Relaxed structures: AlAs/In0.8125Al0.0625Ga0.125P on GaAs(001)

Each layer is strained to the substrate's lattice, and an alloy is one quasirandom cell.

Bulk In0.8125Al0.0625Ga0.125P, strained in its (001) plane (1 Al, 2 Ga, 13 In and 16 P atoms), relaxed in r2SCAN+rVV10:
32
Lattice="7.9917 0 0 0 7.9917 0 0 0 11.9147" pbc="T T T"
In 4.032 0.029 0.742
In 7.949 0.041 0.744
Ga 4.038 3.955 0.742
In 7.96 3.962 0.746
P 2.102 3.976 2.111
P 1.994 0.005 2.207
P 5.899 3.895 2.23
P 5.991 0.101 2.326
In 2.012 2.016 3.697
Al 5.975 2.017 3.692
In 2.016 5.964 3.691
In 5.979 5.972 3.692
P 4.098 2 5.119
P 7.887 2.015 5.093
P 4.006 5.994 5.238
P 7.983 5.987 5.213
In 4.028 0.041 6.706
In 7.95 0.043 6.703
In 4.032 3.958 6.704
In 7.953 3.961 6.701
P 2.004 0.009 8.193
P 1.998 3.986 8.168
P 5.977 0.106 8.311
P 5.992 3.897 8.286
In 2.018 2.013 9.711
Ga 5.974 2.019 9.712
In 2.026 5.976 9.712
In 5.976 5.982 9.707
P 7.891 2.002 11.081
P 4.095 2.09 11.173
P 7.986 5.998 11.196
P 4.014 5.891 11.289

A superlattice of the two layers (26 Al, 24 As, 3 Ga, 19 In and 24 P atoms), relaxed in r2SCAN:
96
Lattice="7.9917 0 0 0 7.9917 0 0 0 34.9107" pbc="T T T"
Al 4.012 0.015 0.7
Al 7.976 0.015 0.661
Al 4.012 3.982 0.714
Al 7.975 3.982 0.696
As 1.988 0.022 2.086
As 6.004 0.001 2.122
As 1.993 3.976 2.103
As 5.999 3.996 2.14
Al 1.994 1.995 3.538
Al 5.998 1.995 3.546
Al 1.994 5.998 3.504
Al 5.998 5.998 3.542
As 3.986 5.997 4.945
As 0.002 1.998 4.964
As 3.994 1.997 4.958
As 0.01 5.996 4.951
Al 0.003 3.999 6.376
Al 3.993 3.999 6.375
Al 0.003 7.99 6.376
Al 3.993 7.99 6.375
As 1.997 0.001 7.797
As 5.994 0 7.793
As 1.997 3.997 7.801
As 5.995 3.999 7.797
Al 1.995 1.996 9.219
Al 5.997 1.996 9.218
Al 1.995 5.998 9.218
Al 5.997 5.998 9.218
As 0.002 1.989 10.649
As 3.994 1.996 10.633
As 0.001 6.005 10.645
As 3.995 5.998 10.628
Al 3.993 4 12.042
Al 0.002 4 12.053
Al 0.003 7.99 12.092
Al 3.994 7.989 12.055
As 2.003 4.006 13.469
As 5.988 4 13.455
As 2.021 7.983 13.509
As 5.972 7.989 13.496
Al 2.021 2.018 14.898
Al 5.97 2.018 14.891
Al 2.023 5.975 14.935
Al 5.969 5.975 14.903
As 7.989 2 16.236
As 3.998 2.095 16.34
As 7.974 5.994 16.271
As 4.016 5.893 16.376
In 4.015 0.013 17.898
In 7.965 0.018 17.894
Ga 4.015 3.974 17.909
In 7.972 3.98 17.897
P 2.094 4.002 19.29
P 5.898 3.897 19.371
P 1.992 7.977 19.381
P 5.992 0.101 19.464
Al 5.974 2.016 20.842
In 2.01 2.015 20.852
In 2.015 5.968 20.889
In 5.978 5.974 20.85
P 4.099 2.001 22.277
P 7.883 2.015 22.252
P 4.017 5.993 22.416
P 7.971 5.986 22.39
In 4.031 0.045 23.879
In 7.947 0.047 23.876
In 4.035 3.953 23.877
In 7.95 3.956 23.874
P 1.998 3.984 25.344
P 2.004 0.008 25.368
P 5.977 0.106 25.489
P 5.992 3.892 25.466
In 2.018 2.011 26.892
Ga 5.976 2.016 26.896
In 2.025 5.975 26.894
In 5.977 5.98 26.89
P 7.891 1.999 28.267
P 4.097 2.086 28.356
P 7.986 5.998 28.386
P 4.015 5.891 28.477
In 4.036 0.03 29.849
Ga 4.042 3.95 29.843
In 7.946 0.042 29.854
In 7.958 3.958 29.85
P 2.105 3.963 31.209
P 1.997 0.016 31.312
P 5.897 3.888 31.343
P 5.989 0.104 31.447
In 2.019 2.019 32.82
Al 5.972 2.019 32.823
In 2.021 5.96 32.769
In 5.974 5.967 32.806
P 7.893 2.022 34.242
P 4.096 2.005 34.287
P 0.011 5.975 34.318
P 3.987 5.988 34.361
